Relaxed point defects in Rh2CdS4 (Fd-3m)

Each is one defect in a periodic cell, named by the atoms that it adds and removes. Nearby atoms may have rearranged, and its site needn't be the most stable one. Unless it was free, the lattice is the bulk crystal's, which may come from another functional.

One interstitial H atom (Cd8HRh16S32, charge +1), loosely relaxed in r2SCAN:
57
Lattice="0 10.2003 0 -10.2003 0 0 0 0 10.2003" pbc="T T T"
S -7.841 0.172 0.171
S -10.028 2.36 0.169
S -2.745 5.273 0.161
S -4.927 7.463 0.161
Cd -3.836 1.237 1.239
Cd -8.943 6.38 1.248
S -7.558 2.363 2.334
S -4.919 5.299 2.334
S -2.748 7.459 2.349
S -10.041 0.164 2.366
Rh -0.081 2.527 2.535
Rh -2.571 5.094 2.53
Rh -5.111 7.649 2.53
Rh -7.664 10.189 2.557
S -2.38 2.729 2.727
S -0.205 4.918 2.716
S -7.486 7.844 2.717
S -5.291 10.01 2.729
H -8.579 3.093 2.931
Cd -1.292 8.902 3.822
Cd -6.208 3.951 3.954
S -0.206 2.716 4.913
S -2.394 4.906 4.907
S -5.299 7.814 4.902
S -7.479 10 4.918
Rh -2.566 2.531 5.093
Rh -0.03 5.085 5.088
Rh -7.668 7.639 5.086
Rh -5.114 10.174 5.097
S -2.746 0.163 5.272
S -4.914 2.329 5.296
S -7.862 5.274 5.268
S -10.032 7.45 5.272
Cd -8.946 1.249 6.38
Cd -3.834 6.375 6.374
S -4.927 0.163 7.468
S -2.744 2.349 7.457
S -10.034 5.271 7.456
S -7.844 7.45 7.451
Rh -5.108 2.533 7.643
Rh -7.666 5.086 7.632
Rh -0.008 7.639 7.637
Rh -2.559 10.185 7.637
S -7.485 2.719 7.829
S -5.294 4.906 7.809
S -2.372 7.822 7.82
S -0.193 10.005 7.826
Cd -1.285 3.817 8.905
Cd -6.391 8.91 8.907
S -5.284 2.731 10
S -7.476 4.917 9.998
S -0.198 7.826 10.002
S -2.371 10 10.002
Rh -7.646 2.556 10.182
Rh -5.111 5.095 10.173
Rh -2.562 7.637 10.183
Rh -0.008 10.19 10.193

One interstitial H atom (Cd8HRh16S32, charge -1), loosely relaxed in r2SCAN:
57
Lattice="0 10.2003 0 -10.2003 0 0 0 0 10.2003" pbc="T T T"
S -7.81 0.131 0.153
S -9.99 2.29 0.165
S -2.729 5.285 0.185
S -4.931 7.441 0.16
Cd -8.839 6.412 1.186
Cd -3.753 1.313 1.307
S -7.82 2.289 2.339
S -2.815 7.503 2.346
S -9.975 10.13 2.327
H -10.041 3.972 2.39
S -4.955 5.237 2.356
Rh -10.159 2.438 2.505
Rh -5.126 7.631 2.528
Rh -7.613 10.149 2.524
Rh -2.581 5.176 2.561
S -2.279 2.808 2.69
S -7.459 7.804 2.742
S -5.246 10.017 2.701
S -0.318 5.664 2.866
Cd -6.42 3.777 3.803
Cd -1.242 8.797 3.791
S -0.141 2.809 4.826
S -2.387 4.935 4.933
S -5.271 7.826 4.897
S -7.445 10.018 4.901
Rh -2.51 2.571 5.061
Rh -0.015 5.176 5.132
Rh -7.641 7.649 5.111
Rh -5.065 10.193 5.07
S -2.683 0.178 5.227
S -4.885 2.362 5.245
S -7.841 5.286 5.274
S -9.995 7.503 5.362
Cd -8.96 1.313 6.3
Cd -3.833 6.386 6.382
S -4.883 0.169 7.436
S -2.701 2.363 7.437
S -10.004 5.239 7.506
S -7.814 7.44 7.484
Rh -5.072 2.533 7.616
Rh -7.632 5.067 7.641
Rh -2.517 10.195 7.609
Rh -10.181 7.633 7.672
S -7.446 2.695 7.8
S -5.263 4.899 7.813
S -2.349 7.827 7.819
S -0.151 10.018 7.796
Cd -6.337 8.921 8.886
Cd -1.254 3.778 8.968
S -5.252 2.696 9.993
S -7.454 4.859 10.002
S -0.192 7.804 10.006
S -2.356 10.018 9.991
Rh -7.624 2.492 10.174
Rh -5.097 5.068 10.185
Rh -2.558 7.649 10.193
Rh -10.181 10.149 10.165

One interstitial H atom (Cd8HRh16S32, atomic moments summing to 0.8 μB), loosely relaxed in r2SCAN:
57
Lattice="0 10.2003 0 -10.2003 0 0 0 0 10.2003" pbc="T T T"
S -7.812 0.142 0.159
S -10.004 2.305 0.168
S -2.728 5.278 0.175
S -4.921 7.446 0.173
Cd -8.798 6.509 1.145
Cd -3.791 1.29 1.285
S -9.976 0.006 2.326
H -9.927 4.138 2.275
S -2.754 7.485 2.35
S -7.821 2.305 2.353
S -4.921 5.25 2.365
Rh -10.185 2.404 2.533
Rh -2.559 5.139 2.547
Rh -5.091 7.638 2.543
Rh -7.618 10.156 2.534
S -2.324 2.762 2.707
S -7.427 7.816 2.744
S -5.249 10.012 2.719
S -0.233 5.39 2.78
Cd -6.389 3.783 3.811
Cd -1.278 8.891 3.827
S -0.16 2.762 4.873
S -2.375 4.925 4.925
S -5.268 7.826 4.912
S -7.452 10.01 4.908
Rh -2.532 2.561 5.08
Rh -10.199 5.14 5.107
Rh -7.638 7.642 5.103
Rh -5.081 10.193 5.087
S -2.714 0.188 5.26
S -4.9 2.36 5.266
S -7.828 5.278 5.275
S -10 7.486 5.302
Cd -8.938 1.291 6.339
Cd -3.834 6.37 6.383
S -2.72 2.36 7.45
S -4.903 0.174 7.453
S -10.016 5.25 7.47
S -7.825 7.447 7.47
Rh -5.087 2.538 7.635
Rh -7.645 5.076 7.644
Rh -10.194 7.637 7.639
Rh -2.538 10.194 7.628
S -7.456 2.708 7.817
S -5.278 4.904 7.825
S -2.362 7.826 7.815
S -0.171 10.011 7.797
Cd -1.263 3.783 8.937
Cd -6.346 8.912 8.895
S -5.27 2.707 10.004
S -7.461 4.874 10.01
S -0.197 7.816 9.976
S -2.359 10.011 10
Rh -7.638 2.505 10.186
Rh -5.096 5.075 10.193
Rh -2.556 7.643 10.186
Rh -10.185 10.156 10.167
